Relaxed crystal structures

WOCl3 (Immm), relaxed in r2SCAN:
{"group": "Immm", "cell": {"a": 10.11, "b": 12.61, "c": 3.747}, "sites": [["W", "4e", 0.1485, 0, 0], ["O", "4f", 0.1348, 0, 0.5], ["Cl", "4g", 0, 0.1529, 0], ["Cl", "8n", 0.3126, 0.1257, 0]]}

WOCl3 (Imm2), no spin, relaxed in r2SCAN:
{"group": "Imm2", "cell": {"a": 10.077, "b": 12.569, "c": 3.799}, "sites": [["W", "4c", 0.1485, 0, 0.027], ["O", "4c", 0.1363, 0, 0.4935], ["Cl", "4d", 0, 0.1527, -0.0159], ["Cl", "8e", 0.3125, 0.126, -0.0178]]}

WOI3 (Immm), relaxed in r2SCAN:
{"group": "Immm", "cell": {"a": 11.519, "b": 14.704, "c": 3.785}, "sites": [["W", "4e", 0.1369, 0, 0], ["O", "4f", 0.1312, 0, 0.5], ["I", "4g", 0, 0.1522, 0], ["I", "8n", 0.3145, 0.1237, 0]]}

WOBr3 (Immm), relaxed in r2SCAN:
{"group": "Immm", "cell": {"a": 10.668, "b": 13.453, "c": 3.756}, "sites": [["W", "4e", 0.1439, 0, 0], ["O", "4f", 0.133, 0, 0.5], ["Br", "4g", 0, 0.1536, 0], ["Br", "8n", 0.3137, 0.1249, 0]]}

WOBr3 (C2/m), relaxed in r2SCAN:
{"group": "I2/m", "cell": {"a": 10.66, "b": 13.443, "c": 3.768, "beta": 90.74}, "sites": [["W", "4i", 0.1439, 0, 0.0219], ["O", "4i", 0.1331, 0, 0.5055], ["Br", "4g", 0, 0.1537, 0], ["Br", "8j", 0.3137, 0.1249, 0.0058]]}

WOBr3 (Immm), relaxed in PBEsol:
{"group": "Immm", "cell": {"a": 3.752, "b": 10.616, "c": 13.329}, "sites": [["W", "4g", 0, 0.1429, 0], ["O", "4h", 0, 0.3671, 0.5], ["Br", "4i", 0, 0, 0.1542], ["Br", "8l", 0, 0.3134, 0.1255]]}

W2O3Br4 (C2/m), relaxed in r2SCAN:
{"group": "C2/m", "cell": {"a": 16.628, "b": 3.776, "c": 6.989, "beta": 99.86}, "sites": [["W", "4i", -0.0492, 0, 0.2414], ["O", "4i", 0.4521, 0, 0.231], ["O", "2c", 0, 0, 0.5], ["Br", "4i", 0.0971, 0, 0.1427], ["Br", "4i", -0.1919, 0, 0.2841]]}

WO2Br (Imm2), relaxed in r2SCAN:
{"group": "Imm2", "cell": {"a": 6.346, "b": 12.601, "c": 3.867}, "sites": [["W", "4c", 0.1985, 0, 0.027], ["O", "4c", 0.234, 0, 0.4771], ["O", "4d", 0, 0.1123, -0.0628], ["Br", "4d", 0, 0.3554, 0.4582]]}

WO2I2 (C2/c), relaxed in r2SCAN:
{"group": "C2/c", "cell": {"a": 17.752, "b": 3.89, "c": 7.527, "beta": 102.22}, "sites": [["W", "4e", 0, 0.0598, 0.25], ["O", "4e", 0, 0.5146, 0.25], ["O", "4a", 0, 0, 0], ["I", "8f", 0.155, 0.0068, 0.3274]]}

WOBr3 (C2), relaxed in r2SCANh:
{"group": "C2", "cell": {"a": 14.346, "b": 3.774, "c": 11.737, "beta": 121.86}, "sites": [["W", "4c", 0.0911, 0.02, 0.1484], ["O", "4c", 0.0845, 0.4947, 0.1369], ["Br", "4c", 0.1154, -0.0132, -0.0529], ["Br", "4c", 0.2937, -0.013, 0.28], ["Br", "4c", 0.1046, -0.0134, 0.3657]]}

WOBr3 (P42/mnm), relaxed in r2SCAN:
{"group": "P4_2/mnm", "cell": {"a": 11.866, "c": 3.758}, "sites": [["W", "4f", 0.0909, 0.0909, 0], ["O", "4g", 0.5848, 0.4152, 0], ["Br", "4g", 0.1226, 0.8774, 0], ["Br", "8i", 0.3, 0.0981, 0]]}

WOBr3 (P21/c), relaxed in r2SCAN:
{"group": "P2_1/n", "cell": {"a": 11.839, "b": 11.841, "c": 3.779, "beta": 90.32}, "sites": [["W", "4e", 0.0909, 0.0909, 0.024], ["O", "4e", 0.0849, 0.0849, 0.5025], ["Br", "4e", 0.1228, 0.8772, 0.0023], ["Br", "4e", 0.3002, 0.0982, -0.0026], ["Br", "4e", 0.0981, 0.3002, -0.0058]]}

WOBr3 (P42nm), relaxed in r2SCAN:
{"group": "P4_2nm", "cell": {"a": 11.939, "c": 3.807}, "sites": [["W", "4c", 0.1157, 0.1157, 0.08], ["O", "4c", 0.1075, 0.1075, 0.5463], ["Br", "4c", 0.6046, 0.6046, 0.5294], ["Br", "8d", 0.3187, 0.1062, 0.032]]}
